Relaxed crystal structures

LiGeTa2O6 (R3m), relaxed in r2SCAN:
{"group": "R3m", "cell": {"a": 5.58, "c": 14.284}, "sites": [["Li", "3a", 0, 0, 0], ["Ge", "3a", 0, 0, 0.4972], ["Ta", "3a", 0, 0, 0.3007], ["Ta", "3a", 0, 0, 0.8121], ["O", "9b", 0.1572, 0.8428, 0.4028], ["O", "9b", 0.1625, 0.8375, 0.8984]]}

LiHfGeTaO6 (R3m), relaxed in r2SCAN:
{"group": "R3m", "cell": {"a": 5.642, "c": 14.401}, "sites": [["Li", "3a", 0, 0, 0], ["Hf", "3a", 0, 0, 0.3031], ["Ge", "3a", 0, 0, 0.507], ["Ta", "3a", 0, 0, 0.8154], ["O", "9b", 0.1549, 0.8451, 0.9067], ["O", "9b", 0.156, 0.844, 0.4169]]}

TiGe2NbO6 (P1), relaxed in r2SCAN:
{"group": "P1", "cell": {"a": 5.031, "b": 7.464, "c": 8.72, "alpha": 66.63, "beta": 90, "gamma": 89.12}, "sites": [["Ti", "1a", 0, 0, 0], ["Ti", "1a", 0.4725, 0.9892, 0.5038], ["Ge", "1a", 0.4943, 0.6931, 0.2794], ["Ge", "1a", 0.4954, 0.3066, 0.0637], ["Ge", "1a", 0.9773, 0.6794, 0.7768], ["Ge", "1a", 0.9784, 0.2929, 0.5755], ["Nb", "1a", 0.4751, 0.9805, 0.8485], ["Nb", "1a", 0.9978, 0.0029, 0.3408], ["O", "1a", 0.1485, 0.8228, 0.8955], ["O", "1a", 0.1519, 0.8256, 0.5646], ["O", "1a", 0.1535, 0.839, 0.2251], ["O", "1a", 0.3191, 0.1472, 0.6212], ["O", "1a", 0.3222, 0.1604, 0.9506], ["O", "1a", 0.323, 0.1636, 0.2794], ["O", "1a", 0.6522, 0.8394, 0.3941], ["O", "1a", 0.6534, 0.833, 0.7261], ["O", "1a", 0.6558, 0.8343, 0.0612], ["O", "1a", 0.8177, 0.152, 0.4528], ["O", "1a", 0.8193, 0.1533, 0.1179], ["O", "1a", 0.8198, 0.1468, 0.7892]]}

Sr2GeNbO6 (Fm-3m), relaxed in r2SCAN:
{"group": "Fm-3m", "cell": {"a": 7.867}, "sites": [["Sr", "8c", 0.25, 0.25, 0.25], ["Ge", "4a", 0, 0, 0], ["Nb", "4b", 0.5, 0.5, 0.5], ["O", "24e", 0.2402, 0, 0]]}

Sr2GeNbO6 (Fm-3m), no spin, relaxed in r2SCAN:
{"group": "Fm-3m", "cell": {"a": 7.844}, "sites": [["Sr", "8c", 0.25, 0.25, 0.25], ["Ge", "4a", 0, 0, 0], ["Nb", "4b", 0.5, 0.5, 0.5], ["O", "24e", 0.2406, 0, 0]]}

KSr3Ge2Ta2O12 (Pn-3m), relaxed in r2SCAN:
{"group": "Pn-3m", "origin": 2, "cell": {"a": 7.812}, "sites": [["K", "2a", 0.25, 0.25, 0.25], ["Sr", "6d", 0.25, 0.75, 0.75], ["Ge", "4b", 0, 0, 0], ["Ta", "4c", 0.5, 0.5, 0.5], ["O", "24k", 0.9962, 0.9962, 0.2429]]}

KBa3Ge2Ta2O12 (Pn-3m), relaxed in r2SCAN:
{"group": "Pn-3m", "origin": 2, "cell": {"a": 8.043}, "sites": [["K", "2a", 0.25, 0.25, 0.25], ["Ba", "6d", 0.25, 0.75, 0.75], ["Ge", "4b", 0, 0, 0], ["Ta", "4c", 0.5, 0.5, 0.5], ["O", "24k", 0.998, 0.998, 0.251]]}

NaSr3Ge2Ta2O12 (Pn-3m), relaxed in r2SCAN:
{"group": "Pn-3m", "origin": 2, "cell": {"a": 7.783}, "sites": [["Na", "2a", 0.25, 0.25, 0.25], ["Sr", "6d", 0.25, 0.75, 0.75], ["Ge", "4b", 0, 0, 0], ["Ta", "4c", 0.5, 0.5, 0.5], ["O", "24k", 0.9978, 0.9978, 0.2427]]}

K3Sr5Ge4Ta4O24 (P-43m), relaxed in r2SCAN:
{"group": "P-43m", "cell": {"a": 7.793}, "sites": [["K", "3c", 0, 0.5, 0.5], ["Sr", "1a", 0, 0, 0], ["Sr", "1b", 0.5, 0.5, 0.5], ["Sr", "3d", 0.5, 0, 0], ["Ge", "4e", 0.2502, 0.2502, 0.2502], ["Ta", "4e", 0.7481, 0.7481, 0.7481], ["O", "12i", 0.2495, 0.2495, 0.4936], ["O", "12i", 0.2459, 0.2459, 0.0057]]}

Sr8MgGe4Ta3O24 (Pm-3m), relaxed in r2SCAN:
{"group": "Pm-3m", "cell": {"a": 7.818}, "sites": [["Mg", "1a", 0, 0, 0], ["Ta", "3c", 0, 0.5, 0.5], ["Ge", "1b", 0.5, 0.5, 0.5], ["Ge", "3d", 0.5, 0, 0], ["Sr", "8g", 0.2413, 0.2413, 0.2413], ["O", "6e", 0.2657, 0, 0], ["O", "12h", 0.2465, 0.5, 0], ["O", "6f", 0.2571, 0.5, 0.5]]}

RbSr3Ge2Ta2O12 (Pn-3m), relaxed in r2SCAN:
{"group": "Pn-3m", "origin": 2, "cell": {"a": 7.841}, "sites": [["Rb", "2a", 0.25, 0.25, 0.25], ["Sr", "6d", 0.25, 0.75, 0.75], ["Ge", "4b", 0, 0, 0], ["Ta", "4c", 0.5, 0.5, 0.5], ["O", "24k", 0.994, 0.994, 0.2433]]}

AlGe3V8O16 (P-4m2), relaxed in r2SCAN:
{"group": "P-4m2", "cell": {"a": 5.906, "c": 8.375}, "sites": [["Al", "1a", 0, 0, 0], ["Ge", "1c", 0.5, 0.5, 0.5], ["Ge", "2g", 0, 0.5, 0.2485], ["V", "4j", 0.2489, 0, 0.372], ["V", "4k", 0.2442, 0.5, 0.8758], ["O", "4j", 0.2446, 0, 0.1239], ["O", "4k", 0.2554, 0.5, 0.6232], ["O", "4j", 0.2567, 0, 0.626], ["O", "4k", 0.2462, 0.5, 0.1273]]}

K3Sr5Ge4Ta4O24 (P4/mmm), relaxed in r2SCAN:
{"group": "P4/mmm", "cell": {"a": 3.935, "c": 31.114}, "sites": [["K", "1a", 0, 0, 0], ["K", "2g", 0, 0, 0.1286], ["Sr", "2g", 0, 0, 0.2617], ["Sr", "2g", 0, 0, 0.3806], ["Sr", "1b", 0, 0, 0.5], ["Ta", "2h", 0.5, 0.5, 0.0639], ["Ta", "2h", 0.5, 0.5, 0.1929], ["Ge", "2h", 0.5, 0.5, 0.3193], ["Ge", "2h", 0.5, 0.5, 0.4398], ["O", "1c", 0.5, 0.5, 0], ["O", "2h", 0.5, 0.5, 0.1305], ["O", "2h", 0.5, 0.5, 0.2582], ["O", "2h", 0.5, 0.5, 0.3786], ["O", "1d", 0.5, 0.5, 0.5], ["O", "4i", 0, 0.5, 0.0651], ["O", "4i", 0, 0.5, 0.1965], ["O", "4i", 0, 0.5, 0.3177], ["O", "4i", 0, 0.5, 0.4392]]}

K3Sr5Ge4Ta4O24 (P-6m2), relaxed in r2SCAN:
{"group": "P-6m2", "cell": {"a": 5.574, "c": 18.342}, "sites": [["K", "1e", "2/3", "1/3", 0], ["Sr", "2h", "1/3", "2/3", 0.1004], ["K", "2g", 0, 0, 0.2499], ["Sr", "2i", "2/3", "1/3", 0.3912], ["Sr", "1d", "1/3", "2/3", 0.5], ["Ge", "2g", 0, 0, 0.0695], ["Ge", "2g", 0, 0, 0.4298], ["Ta", "2i", "2/3", "1/3", 0.1861], ["Ta", "2h", "1/3", "2/3", 0.3101], ["O", "3j", 0.15, 0.85, 0], ["O", "6n", 0.837, 0.163, 0.1256], ["O", "6n", 0.5012, 0.4988, 0.2514], ["O", "6n", 0.166, 0.834, 0.3781], ["O", "3k", 0.8489, 0.1511, 0.5]]}

K3Sr5Ge4Ta4O24 (R-3m), relaxed in r2SCAN:
{"group": "R-3m", "cell": {"a": 5.564, "c": 55.175}, "sites": [["K", "3a", 0, 0, 0], ["K", "6c", 0, 0, 0.7086], ["Sr", "6c", 0, 0, 0.4234], ["Sr", "6c", 0, 0, 0.1258], ["Sr", "3b", 0, 0, 0.5], ["Ta", "6c", 0, 0, 0.354], ["Ta", "6c", 0, 0, 0.0623], ["Ge", "6c", 0, 0, 0.7687], ["Ge", "6c", 0, 0, 0.8148], ["O", "9e", 0.5, 0, 0], ["O", "18h", 0.501, 0.499, 0.7098], ["O", "18h", 0.4996, 0.5004, 0.4185], ["O", "18h", 0.5156, 0.4844, 0.1257], ["O", "9d", 0.5, 0, 0.5]]}
